Relaxed structures: MgY4P4O

In MgY4P4O, every Y atom was replaced by Sc, In or La. Each began in the structure of MgY4P4O, and the atoms and the lattice relaxed within its symmetry.

MgLa4P4O (P-43m), held on the lattice of MgY4P4O, relaxed in PBEsol (VASP):
{"group": "P-43m", "cell": {"a": 5.938}, "sites": [["La", "4e", 0.2228, 0.2228, 0.7772], ["Mg", "1b", 0.5, 0.5, 0.5], ["O", "1a", 0, 0, 0], ["P", "4e", 0.2692, 0.2692, 0.2692]]}
